Relaxed structures from a DFT study of interstitial H in amorphous In2O3

They can include metastable forms and reference structures, such as a clean host or a free molecule. Learned potentials proposed many of the starting structures, and made any amorphous part.

A periodic cell (HIn72O108, charge +1), relaxed in HSE06:
181
Lattice="13.4333 0 0 0 13.4333 0 0 0 13.4333" pbc="T T T"
O 11.936 0.349 0.137
In 13.128 8.017 0.072
In 9.909 6.733 0.218
In 2.043 10.769 0.195
O 6.82 3.075 0.269
In 7.545 1.158 0.354
O 1.051 3.969 0.399
O 5.571 7.383 0.424
In 9.856 10.184 0.382
O 3.933 4.662 0.727
In 12.527 4.771 0.826
In 12.592 11.841 0.865
O 3.018 12.422 0.921
O 11.208 8.347 1.081
O 0.559 9.589 1.123
In 7.964 4.426 1.347
O 5.986 13.396 1.308
In 2.718 2.863 1.392
O 1.095 1.403 1.461
In 7.235 8.34 1.531
O 3.44 9.633 1.547
O 6.042 10.127 1.483
In 10.537 1.183 1.62
O 12.036 2.841 1.668
O 8.403 6.567 1.757
In 7.454 11.788 1.786
O 0.097 6.467 1.94
O 10.89 5.417 1.969
In 4.879 6.181 2.044
O 10.91 11.288 1.99
In 1.954 8.276 2.092
O 8.577 9.894 2.085
O 8.627 0.286 2.151
O 9.174 3.036 2.393
O 6.356 4.888 2.643
O 0.365 12.105 2.553
In 2.097 13.226 2.614
O 3.545 1.441 2.776
O 3.01 6.616 2.797
In 11.586 7.189 2.785
In 4.673 10.469 3.088
In 13.39 2.137 3.193
O 1.817 3.529 3.188
In 5.277 0.396 3.342
O 11.755 0.703 3.283
O 6.422 2.116 3.415
In 1.272 5.522 3.423
O 6.331 7.632 3.381
In 10.137 10.04 3.507
In 10.698 3.906 3.582
O 6.309 11.895 3.595
O 3.588 12.174 3.821
In 8.341 1.581 3.921
O 9.978 7.947 3.945
O 1.393 8.807 4.037
In 8.159 6.737 4.068
In 12.452 12.406 4.123
O 12.693 3.837 4.284
O 1.195 0.882 4.448
In 6.055 3.939 4.473
O 11.954 10.463 4.516
In 2.984 2.356 4.623
O 12.495 7.009 4.579
O 9.567 5.253 4.797
O 10.033 2.322 4.876
O 4.66 9.39 4.863
O 9.014 10.776 5.027
O 4.133 4.057 5.159
In 13.023 8.908 5.213
O 4.559 0.976 5.417
O 1.466 5.571 5.398
O 7.824 0.263 5.463
O 6.795 5.71 5.489
In 7.255 11.743 5.453
In 2.736 8.866 5.569
In 5.855 7.785 5.655
In 10.796 6.676 5.845
O 7.239 2.927 5.893
In 3.627 12.349 5.944
O 7.987 8.012 5.994
O 12.404 13.063 6.179
In 0.165 4.154 6.261
O 1.953 2.777 6.426
In 10.873 1.542 6.52
In 3.185 5.293 6.53
O 3.809 7.316 6.536
In 0.654 0.838 6.603
O 2.467 10.689 6.556
In 6.39 1.145 6.674
In 8.387 4.374 6.681
O 11.188 8.57 6.658
In 9.247 9.597 6.727
O 5.528 12.112 6.696
O 0.819 8.555 6.812
O 12.24 5.575 6.983
O 12.7 2.405 7.071
O 2.498 0.085 7.224
O 7.749 10.992 7.394
O 9.527 5.959 7.467
In 3.242 1.885 7.824
O 9.869 3.108 7.792
O 1.475 5.26 7.904
O 6.014 8.096 7.87
In 0.342 6.946 8.038
O 10.357 0.262 8.07
O 10.438 10.919 8.147
O 5.232 2.142 8.154
In 7.806 7.068 8.16
In 1.528 10.088 8.319
In 12.034 12.298 8.307
In 5.957 10.802 8.392
O 7.56 0.673 8.519
In 11.011 4.786 8.503
O 4.045 5.152 8.522
O 7.317 4.898 8.6
In 4.13 7.807 8.734
O 9.118 8.59 8.714
O 0.174 0.353 8.755
In 11.255 8.896 8.769
In 8.863 12.13 8.809
O 12.916 10.3 8.92
O 1.984 8.134 9.113
O 4.242 9.933 9.068
In 5.57 4.045 9.319
In 9.322 1.659 9.358
O 2.152 2.639 9.399
O 12.192 7.042 9.359
O 12.81 4.126 9.489
In 12.991 2.122 9.655
In 2.275 4.769 9.732
O 5.518 12.373 9.776
O 1.863 11.335 9.911
In 6.126 0.915 10.022
O 7.737 10.731 10.086
O 7.661 6.999 10.419
O 10.345 4.998 10.486
O 12.198 12.472 10.496
O 11.097 1.744 10.619
In 3.817 11.358 10.636
O 9.019 13.156 10.639
O 5.038 2.523 10.716
O 8.388 2.922 10.722
In 8.214 5.009 10.741
O 3.955 7.143 10.74
In 0.949 12.955 10.789
In 8.394 8.911 10.853
O 10.739 9.185 10.861
In 12.45 5.543 10.995
O 1.137 5.953 11.087
H 11.095 8.376 11.245
In 12.587 10.538 11.182
In 2.868 2.018 11.281
O 6.097 4.992 11.347
In 2.045 8.066 11.256
O 3.101 13.364 11.33
O 0.699 1.536 11.469
O 3.161 4.141 11.55
O 0.084 8.786 11.628
In 5.818 7.045 11.658
In 7.085 11.886 11.661
O 6.319 9.03 11.785
In 10.715 13.294 11.84
In 10.147 3.195 11.981
O 6.456 0.446 12.079
O 3.087 9.77 12.083
O 5.106 11.495 12.389
O 12.127 3.675 12.47
In 5.139 3.598 12.643
O 0.515 11.735 12.571
O 11.228 11.229 12.69
O 11.943 6.391 12.832
O 9.033 4.924 12.919
In 2.265 5.399 12.947
O 8.902 8.463 12.918
O 9.555 1.486 13.152
O 3.799 1.96 13.226
In 4.894 9.549 13.248
In 4.482 13.355 13.205
In 13.257 2.014 13.328
O 8.321 11.672 13.312
O 1.87 7.369 13.38

A periodic cell (HIn72O108, charge +1), relaxed in r2SCAN:
181
Lattice="13.4333 0 0 0 13.4333 0 0 0 13.4333" pbc="T T T"
In 13.109 8.054 0.051
In 9.757 9.994 0.075
O 12.007 0.27 0.185
O 6.853 3.075 0.23
In 9.93 6.661 0.201
In 2.086 10.776 0.156
In 7.523 1.144 0.403
O 1.063 3.982 0.383
O 5.555 7.391 0.369
O 3.943 4.695 0.765
In 12.56 4.768 0.834
In 12.691 11.72 0.933
O 3.02 12.439 0.918
O 11.175 8.423 1.03
O 0.507 9.676 1.118
O 5.982 13.365 1.3
In 2.721 2.908 1.427
In 7.927 4.419 1.39
In 7.29 8.309 1.424
O 6.103 10.106 1.448
O 1.103 1.425 1.501
O 3.458 9.634 1.52
O 12.032 2.845 1.7
In 7.489 11.758 1.745
In 10.59 0.672 1.758
O 8.421 6.523 1.769
O 10.895 5.44 1.923
O 0.091 6.545 1.906
O 8.717 9.926 1.942
In 4.868 6.252 2.075
In 1.935 8.293 2.077
O 8.56 0.228 2.237
O 10.998 11.874 2.307
O 9.099 3.039 2.454
O 6.308 4.894 2.639
O 0.382 12.165 2.634
In 2.122 13.247 2.633
O 3.557 1.468 2.78
O 2.977 6.637 2.832
In 11.566 7.23 2.752
In 4.715 10.452 3.064
In 13.415 2.192 3.228
O 1.8 3.589 3.223
In 5.28 0.38 3.337
O 6.32 7.681 3.291
O 6.4 2.127 3.399
In 10.173 10.126 3.412
In 10.72 3.855 3.501
In 1.177 5.59 3.489
O 11.665 0.917 3.585
O 6.342 11.865 3.574
O 3.634 12.178 3.805
O 9.993 8.004 3.917
In 8.322 1.627 3.952
In 8.153 6.755 4.037
O 1.383 8.834 4.012
In 12.343 12.426 4.097
O 12.697 3.919 4.288
O 11.979 10.413 4.427
O 1.227 0.926 4.487
In 6.033 3.962 4.484
O 12.541 6.973 4.524
In 2.991 2.363 4.645
O 9.589 5.273 4.7
O 4.687 9.42 4.876
O 9.065 10.786 4.979
O 9.865 2.567 5.11
O 4.107 4.082 5.144
In 13.017 8.891 5.217
O 4.555 0.965 5.406
O 6.748 5.757 5.443
In 7.296 11.739 5.423
O 7.898 0.27 5.492
O 1.444 5.641 5.468
In 2.743 8.882 5.541
In 5.851 7.782 5.63
In 10.82 6.664 5.792
O 8.009 7.992 5.935
In 3.655 12.366 5.948
O 7.127 2.927 5.952
O 12.358 13.056 6.191
In 0.193 4.133 6.278
In 10.905 1.452 6.482
O 1.969 2.811 6.464
In 8.632 4.139 6.511
In 3.184 5.291 6.542
O 3.812 7.325 6.524
O 2.468 10.722 6.517
In 0.649 0.808 6.615
In 6.369 1.07 6.693
O 11.253 8.525 6.675
In 9.299 9.549 6.663
O 5.58 12.186 6.717
O 0.868 8.572 6.782
O 12.282 5.588 6.959
O 12.704 2.391 7.079
O 2.494 0.074 7.26
O 7.767 10.928 7.322
O 9.546 5.845 7.364
In 3.186 1.885 7.902
O 9.95 3.038 7.888
O 6.05 8.098 7.858
O 1.48 5.238 7.973
In 0.365 6.96 7.988
O 10.36 0.216 8.088
In 7.792 6.921 8.059
O 10.427 10.872 8.091
O 5.199 2.09 8.169
In 1.548 10.096 8.299
In 12.033 12.244 8.331
In 11.05 4.765 8.437
In 5.993 10.722 8.371
O 7.572 0.68 8.549
O 4.108 5.182 8.504
O 7.402 4.798 8.625
O 9.124 8.451 8.625
In 4.143 7.79 8.703
O 0.151 0.33 8.793
In 8.859 12.103 8.758
In 11.217 8.896 8.865
O 12.923 10.282 8.911
O 4.214 9.922 9.007
O 1.988 8.123 9.089
In 5.613 4.002 9.262
O 12.23 7.04 9.346
In 9.366 1.597 9.42
O 2.081 2.687 9.454
O 12.663 4.112 9.583
In 12.99 2.108 9.719
O 5.525 12.344 9.748
In 2.387 4.842 9.779
O 1.885 11.354 9.878
In 6.06 0.897 10.005
O 7.683 10.706 9.969
H 10.182 6.466 10.147
O 10.257 5.521 10.353
O 7.656 6.963 10.378
O 12.143 12.399 10.536
In 3.829 11.359 10.604
O 11.111 1.671 10.733
O 5.018 2.539 10.715
O 3.935 7.09 10.715
In 8.434 8.889 10.721
O 9.011 13.087 10.65
O 8.573 2.945 10.805
In 8.155 4.962 10.807
In 0.909 12.9 10.82
O 10.562 9.311 10.896
In 12.537 5.64 10.999
O 1.186 5.984 11.124
In 2.055 8.092 11.229
In 12.425 10.434 11.197
In 2.823 2.029 11.326
O 3.113 13.372 11.325
O 6.078 4.985 11.356
O 0.68 1.503 11.518
O 3.172 4.156 11.603
In 5.83 7.062 11.61
O 0.091 8.765 11.598
In 7.087 11.887 11.582
O 6.314 9.066 11.681
In 10.698 13.208 11.907
O 3.115 9.771 12.041
O 6.458 0.458 12.07
In 10.139 3.016 12.231
O 5.118 11.498 12.377
O 12.093 3.679 12.47
O 0.515 11.688 12.556
In 5.123 3.609 12.658
O 11.964 6.377 12.848
O 9.067 4.848 12.907
O 8.701 8.269 12.944
O 11.26 11.185 12.878
In 2.294 5.455 13.001
In 4.924 9.54 13.212
O 8.344 11.626 13.225
In 4.484 13.362 13.181
O 9.57 1.279 13.282
O 3.795 1.974 13.254
In 13.227 1.994 13.38
O 1.879 7.441 13.397

A periodic cell (HIn72O108, charge +1), relaxed in HSE06:
181
Lattice="13.4333 0 0 0 13.4333 0 0 0 13.4333" pbc="T T T"
In 13.131 8.035 0.057
In 9.766 10.014 0.139
O 12.008 0.247 0.183
O 6.862 3.064 0.22
In 9.945 6.657 0.212
In 2.1 10.775 0.157
In 7.528 1.138 0.384
O 1.075 3.985 0.38
O 5.561 7.409 0.351
O 3.932 4.692 0.741
In 12.576 4.76 0.825
In 12.707 11.699 0.923
O 3.014 12.441 0.921
O 11.21 8.393 1.035
O 0.536 9.66 1.112
O 5.984 13.381 1.304
In 2.718 2.896 1.415
In 7.914 4.421 1.381
In 7.303 8.311 1.404
O 1.101 1.424 1.504
O 3.464 9.646 1.528
O 6.098 10.109 1.461
In 10.583 0.569 1.746
O 12.056 2.868 1.722
O 8.418 6.507 1.75
In 7.462 11.758 1.753
O 10.917 5.444 1.909
O 0.111 6.526 1.933
In 4.898 6.265 2.043
O 8.71 9.939 1.968
In 1.95 8.31 2.081
O 8.558 0.218 2.239
O 11.004 11.824 2.285
O 9.075 3.072 2.475
O 6.266 4.851 2.594
O 0.38 12.165 2.627
In 2.121 13.245 2.634
O 3.548 1.461 2.784
O 3.015 6.66 2.793
In 11.578 7.212 2.76
In 4.722 10.442 3.082
In 13.405 2.181 3.229
O 1.806 3.577 3.206
O 6.339 7.674 3.225
In 5.272 0.388 3.344
In 1.284 5.582 3.44
O 11.659 0.875 3.537
O 6.398 2.119 3.451
In 10.725 3.854 3.468
In 10.154 10.118 3.452
O 6.333 11.877 3.587
O 3.628 12.17 3.816
In 8.327 1.619 3.917
O 9.985 8.005 3.883
In 8.152 6.783 4.026
O 1.387 8.815 4.023
In 12.354 12.418 4.093
O 12.659 3.861 4.306
O 11.972 10.422 4.438
O 1.218 0.937 4.482
In 6.019 3.979 4.473
In 2.983 2.367 4.643
O 12.495 6.997 4.551
O 9.602 5.279 4.684
O 4.678 9.355 4.852
O 9.037 10.787 4.999
O 9.858 2.541 5.105
O 4.095 4.087 5.134
In 13.006 8.892 5.207
O 4.545 0.977 5.407
O 1.44 5.616 5.425
O 6.715 5.791 5.353
In 7.3 11.785 5.433
O 7.867 0.314 5.488
In 2.737 8.885 5.552
In 5.843 7.749 5.652
In 10.801 6.67 5.81
O 7.996 7.996 5.917
In 3.642 12.388 5.949
O 7.094 3.007 6
In 0.165 4.152 6.241
O 12.359 13.075 6.18
In 8.724 4.086 6.418
In 10.919 1.451 6.49
O 1.967 2.829 6.459
In 3.161 5.282 6.538
O 3.761 7.321 6.548
O 2.51 10.711 6.549
In 0.635 0.834 6.613
In 6.364 1.135 6.688
O 11.203 8.536 6.668
In 9.244 9.544 6.679
O 5.567 12.207 6.699
O 0.836 8.595 6.782
O 12.703 2.407 7.042
O 12.261 5.587 6.976
O 2.475 0.104 7.233
O 9.521 5.799 7.35
O 7.757 10.971 7.338
O 6.034 7.931 7.838
In 3.178 1.906 7.889
O 9.962 3.021 7.878
O 1.454 5.262 7.957
In 0.37 6.983 7.984
O 10.359 0.221 8.086
In 7.801 6.872 8.102
O 10.419 10.887 8.086
O 5.181 2.067 8.189
In 1.515 10.119 8.295
In 12.025 12.261 8.342
In 11.043 4.738 8.438
In 5.988 10.857 8.38
O 4.049 5.048 8.486
O 7.575 0.699 8.564
O 9.098 8.445 8.617
O 7.385 4.807 8.727
In 4.141 7.84 8.698
O 0.119 0.351 8.798
In 11.2 8.92 8.83
In 8.876 12.107 8.782
O 12.912 10.309 8.895
O 4.305 9.937 9.037
O 1.996 8.175 9.089
In 5.601 4.001 9.282
O 12.251 7.096 9.332
In 9.374 1.597 9.427
O 2.067 2.65 9.461
O 12.64 4.11 9.619
In 12.997 2.11 9.775
In 2.345 4.793 9.752
O 5.499 12.385 9.77
O 1.909 11.381 9.853
In 6.077 0.911 10.016
O 7.686 10.735 9.991
H 10.163 6.475 10.111
O 10.264 5.537 10.32
O 7.69 6.975 10.43
O 12.164 12.377 10.55
In 3.829 11.36 10.617
O 11.12 1.656 10.738
O 5.042 2.542 10.732
O 3.964 7.13 10.687
In 8.444 8.906 10.728
O 9.044 13.092 10.653
O 8.622 2.956 10.812
In 8.153 4.96 10.84
O 10.565 9.319 10.84
In 0.91 12.884 10.834
In 12.541 5.71 10.956
O 1.196 5.987 11.086
In 2.067 8.088 11.226
In 12.406 10.408 11.195
In 2.829 2.015 11.332
O 6.079 5.005 11.4
O 3.107 13.367 11.352
O 0.685 1.48 11.542
O 3.154 4.138 11.578
In 5.843 7.083 11.601
O 0.103 8.769 11.614
In 7.085 11.875 11.612
O 6.351 9.077 11.723
In 10.725 13.21 11.894
O 3.124 9.768 12.05
O 6.475 0.44 12.07
In 10.148 3.002 12.251
O 5.114 11.502 12.383
O 12.091 3.625 12.508
O 0.526 11.673 12.564
In 5.123 3.613 12.666
O 11.989 6.359 12.834
O 9.087 4.848 12.909
O 11.265 11.159 12.878
In 2.294 5.436 12.973
O 8.751 8.294 12.97
In 4.935 9.547 13.22
In 4.48 13.36 13.194
O 9.577 1.263 13.297
O 3.803 1.971 13.252
O 8.332 11.62 13.251
In 13.218 1.979 13.401
O 1.876 7.415 13.381

A periodic cell (HIn72O108, charge +1), relaxed in r2SCAN:
181
Lattice="13.4333 0 0 0 13.4333 0 0 0 13.4333" pbc="T T T"
In 13.102 8.041 0.042
O 11.956 0.37 0.153
In 9.908 6.695 0.215
In 9.761 10.063 0.221
In 2.023 10.785 0.17
In 7.54 1.153 0.328
O 6.802 3.066 0.262
O 1.062 3.983 0.399
O 5.564 7.388 0.395
O 3.95 4.684 0.728
In 12.548 4.786 0.839
In 12.612 11.856 0.936
O 2.994 12.436 0.91
O 11.168 8.427 1.055
O 0.508 9.63 1.115
O 5.99 13.382 1.29
In 2.734 2.893 1.403
In 7.949 4.41 1.351
O 6.087 10.124 1.443
O 1.105 1.42 1.472
In 7.277 8.329 1.458
O 3.442 9.641 1.514
In 10.552 1.168 1.64
O 12.041 2.875 1.68
O 8.421 6.535 1.797
In 7.499 11.795 1.767
O 0.101 6.534 1.92
O 10.904 5.455 1.976
O 8.664 9.929 2.03
O 8.621 0.288 2.135
In 4.88 6.218 2.063
In 1.937 8.278 2.06
O 11.01 11.627 2.312
O 9.19 3.021 2.378
O 6.353 4.898 2.648
O 0.376 12.141 2.618
In 2.109 13.244 2.63
O 3.572 1.465 2.767
O 3.005 6.637 2.83
In 11.599 7.246 2.775
In 4.71 10.474 3.043
In 13.421 2.18 3.206
O 1.826 3.575 3.2
In 5.299 0.389 3.326
O 6.327 7.663 3.334
O 11.72 0.86 3.4
O 6.425 2.131 3.392
In 1.215 5.568 3.461
In 10.18 10.065 3.477
In 10.72 3.92 3.561
O 6.35 11.88 3.577
O 3.644 12.198 3.779
In 8.345 1.599 3.918
In 8.161 6.739 4.042
O 9.996 7.971 3.961
O 1.369 8.807 3.998
In 12.265 12.395 4.038
O 12.724 3.902 4.29
O 1.256 0.932 4.457
In 6.066 3.952 4.48
In 3.007 2.371 4.623
O 12.53 7.005 4.569
O 11.931 10.44 4.633
O 9.568 5.265 4.787
O 4.686 9.418 4.839
O 9.956 2.46 4.945
O 9.062 10.791 5.012
O 4.145 4.067 5.166
In 13.049 8.908 5.263
O 7.852 0.257 5.45
O 4.577 0.963 5.424
O 1.474 5.632 5.433
In 7.281 11.721 5.449
O 6.79 5.738 5.49
In 2.763 8.831 5.484
In 5.873 7.814 5.617
In 10.81 6.681 5.834
O 7.226 2.926 5.904
In 3.669 12.352 5.915
O 8 8.026 5.975
O 12.322 13.131 6.146
In 0.2 4.151 6.285
O 1.971 2.798 6.437
O 2.459 10.707 6.411
In 10.89 1.553 6.478
In 3.201 5.299 6.536
O 3.866 7.32 6.513
In 0.657 0.813 6.558
In 8.464 4.335 6.648
In 6.402 1.126 6.675
In 9.349 9.593 6.693
O 5.555 12.058 6.704
O 11.25 8.515 6.767
O 0.927 8.551 6.805
O 12.26 5.575 6.964
O 12.724 2.398 7.11
O 2.491 0.051 7.224
O 7.811 10.961 7.368
O 9.543 5.963 7.47
In 3.227 1.857 7.836
O 9.908 3.113 7.81
O 1.479 5.26 7.907
O 6.024 8.234 7.907
O 10.271 0.268 8.025
In 0.316 6.957 8.006
O 5.22 2.164 8.137
In 7.778 7.053 8.106
O 10.573 10.888 8.2
In 1.822 10.049 8.266
In 11.954 12.435 8.282
In 5.979 10.661 8.375
O 7.537 0.664 8.508
In 11.048 4.817 8.522
O 7.316 4.897 8.567
O 4.058 5.256 8.553
O 0.152 0.307 8.748
In 4.143 7.708 8.738
O 9.048 8.606 8.664
In 8.875 12.077 8.807
In 11.111 8.743 8.974
O 4.091 9.918 8.96
O 1.98 8.058 9.129
O 13.038 9.774 9.148
In 9.293 1.66 9.345
In 5.561 4.046 9.306
O 2.092 2.629 9.39
O 12.161 6.917 9.366
O 12.861 4.145 9.505
In 13.025 2.136 9.62
In 2.23 4.777 9.749
O 5.489 12.329 9.726
H 0.038 9.144 9.76
O 1.825 11.334 9.843
In 6.084 0.896 9.993
O 7.666 10.709 10.01
O 7.668 6.998 10.396
O 10.341 4.956 10.508
O 12.127 12.364 10.471
O 11.102 1.718 10.594
In 3.789 11.373 10.605
O 8.998 13.127 10.633
O 4.989 2.509 10.697
O 8.351 2.898 10.728
In 8.209 4.998 10.713
O 3.969 7.138 10.784
In 8.416 8.917 10.839
In 0.872 12.886 10.802
In 12.445 5.533 11.04
O 10.543 9.283 10.975
O 1.133 5.976 11.136
In 2.829 1.996 11.279
O 6.094 4.978 11.323
In 2.072 8.065 11.276
In 12.313 10.463 11.317
O 3.058 13.334 11.327
O 0.67 1.497 11.458
O 3.14 4.133 11.544
O 0.092 8.805 11.6
In 7.047 11.87 11.609
In 5.857 7.047 11.66
O 6.295 9.069 11.709
In 10.682 13.322 11.864
In 10.149 3.189 11.969
O 3.074 9.797 12.048
O 6.431 0.445 12.054
O 5.082 11.499 12.375
O 12.135 3.681 12.464
In 5.125 3.593 12.622
O 0.442 11.711 12.57
O 9.017 4.898 12.919
O 11.939 6.383 12.879
O 11.165 11.303 12.88
In 2.287 5.424 12.96
O 8.69 8.341 13.018
O 9.561 1.465 13.137
O 3.781 1.962 13.22
In 4.89 9.548 13.223
O 8.306 11.637 13.249
In 4.47 13.358 13.197
In 13.27 2.028 13.328
O 1.88 7.409 13.395

A periodic cell (HIn72O108, charge +1), relaxed in HSE06:
181
Lattice="13.4333 0 0 0 13.4333 0 0 0 13.4333" pbc="T T T"
In 13.119 8.019 0.03
O 11.936 0.404 0.117
O 6.822 3.057 0.238
In 9.926 6.742 0.235
In 1.995 10.767 0.178
In 7.536 1.131 0.316
O 1.062 3.96 0.393
O 5.582 7.387 0.397
In 9.836 10.197 0.441
O 3.945 4.659 0.708
In 12.546 4.778 0.844
In 12.57 11.923 0.889
O 2.965 12.422 0.906
O 11.212 8.366 1.076
O 0.547 9.561 1.113
In 7.959 4.42 1.317
O 5.967 13.398 1.309
In 2.735 2.858 1.39
O 1.101 1.406 1.461
In 7.282 8.355 1.457
O 3.426 9.637 1.525
O 6.044 10.129 1.462
In 10.523 1.239 1.602
O 12.041 2.865 1.672
O 8.418 6.538 1.778
In 7.442 11.797 1.802
O 10.923 5.449 2
In 4.906 6.208 2.024
O 0.129 6.472 1.954
O 8.62 0.308 2.128
In 1.946 8.263 2.068
O 8.573 9.931 2.144
O 10.938 11.305 2.059
O 9.182 3.052 2.37
O 6.344 4.873 2.609
O 0.36 12.103 2.566
In 2.094 13.223 2.621
O 3.558 1.437 2.782
O 3.045 6.632 2.794
In 11.632 7.229 2.79
In 4.684 10.473 3.059
O 11.759 0.704 3.238
In 13.391 2.138 3.185
O 1.839 3.533 3.184
O 6.356 7.64 3.323
In 5.289 0.386 3.359
O 6.403 2.128 3.43
In 1.322 5.528 3.411
In 10.699 3.938 3.576
In 10.135 10.051 3.55
O 6.322 11.891 3.608
O 3.607 12.182 3.796
In 8.33 1.594 3.897
In 8.175 6.757 4.03
O 9.995 7.96 3.959
O 1.372 8.781 4.01
In 12.397 12.397 4.097
O 12.694 3.822 4.29
O 1.21 0.892 4.434
In 6.061 3.976 4.453
In 2.999 2.348 4.62
O 12.499 7.044 4.601
O 11.945 10.467 4.585
O 10.036 2.326 4.823
O 9.567 5.274 4.815
O 4.641 9.335 4.782
O 9.046 10.829 5.072
O 4.153 4.034 5.19
In 13.048 8.928 5.257
O 7.759 0.294 5.448
O 1.492 5.581 5.386
O 4.587 0.936 5.457
O 6.786 5.756 5.464
In 2.748 8.817 5.505
In 7.256 11.754 5.496
In 5.873 7.813 5.603
O 7.293 3 5.854
In 10.798 6.709 5.85
In 3.644 12.324 5.928
O 7.973 8.055 5.994
O 12.376 13.111 6.149
In 0.18 4.155 6.238
O 1.946 2.763 6.408
O 2.439 10.676 6.44
In 10.862 1.63 6.501
In 3.202 5.296 6.532
O 3.866 7.308 6.52
In 0.653 0.841 6.566
In 6.416 1.284 6.671
In 8.399 4.453 6.686
O 11.215 8.559 6.749
In 9.308 9.622 6.738
O 5.484 11.82 6.651
O 0.9 8.532 6.805
O 12.248 5.57 6.949
O 12.708 2.416 7.076
O 2.488 0.063 7.202
O 7.809 11.022 7.44
O 9.535 6.019 7.497
In 3.227 1.861 7.808
O 9.871 3.163 7.782
O 1.476 5.242 7.876
O 6.011 8.248 7.926
O 10.266 0.309 7.997
In 0.329 6.938 8
O 5.185 2.274 8.09
In 7.777 7.122 8.165
O 10.596 10.924 8.213
In 1.806 10.031 8.292
In 11.949 12.489 8.267
In 5.959 10.634 8.38
O 7.491 0.772 8.5
In 11.046 4.83 8.512
O 7.282 4.973 8.588
O 4.039 5.263 8.563
O 0.143 0.353 8.738
In 4.135 7.708 8.742
O 9.057 8.649 8.679
In 11.135 8.738 8.935
In 8.91 12.043 8.878
O 4.085 9.904 9.003
O 1.986 8.043 9.131
O 13.071 9.743 9.151
In 9.284 1.681 9.331
In 5.546 4.067 9.326
O 12.18 6.909 9.341
O 2.126 2.621 9.381
O 12.848 4.138 9.505
In 13.023 2.142 9.649
In 2.22 4.752 9.723
O 5.504 12.295 9.737
H 0.032 9.108 9.778
O 1.839 11.369 9.822
In 6.117 0.853 10.035
O 7.736 10.708 10.112
O 12.166 12.365 10.441
O 10.351 4.978 10.492
O 7.71 7.044 10.459
O 11.106 1.739 10.579
In 3.779 11.369 10.612
O 9.031 13.207 10.584
O 5.036 2.488 10.692
O 8.388 2.948 10.711
In 8.219 5.031 10.732
O 4.003 7.178 10.787
In 0.873 12.883 10.807
In 8.511 8.939 10.935
O 10.621 9.225 10.916
In 12.446 5.538 11.027
O 1.142 5.948 11.107
In 2.856 1.986 11.26
O 6.098 5.003 11.327
In 2.082 8.047 11.282
In 12.306 10.457 11.298
O 3.062 13.336 11.331
O 0.686 1.494 11.456
O 3.156 4.115 11.516
O 0.115 8.819 11.61
In 5.875 7.086 11.664
In 6.994 11.769 11.697
O 6.327 9.099 11.805
In 10.701 13.343 11.82
In 10.155 3.207 11.953
O 6.445 0.379 12.068
O 3.054 9.789 12.063
O 5.028 11.491 12.399
O 12.131 3.674 12.47
In 5.138 3.59 12.615
O 0.43 11.709 12.581
O 11.124 11.353 12.773
O 9.041 4.943 12.913
In 2.284 5.382 12.934
O 11.963 6.364 12.876
O 9.546 1.492 13.119
O 8.79 8.46 13.089
O 3.791 1.954 13.209
In 4.449 13.348 13.221
In 13.278 2.035 13.318
In 4.855 9.54 13.252
O 8.28 11.661 13.321
O 1.882 7.353 13.377
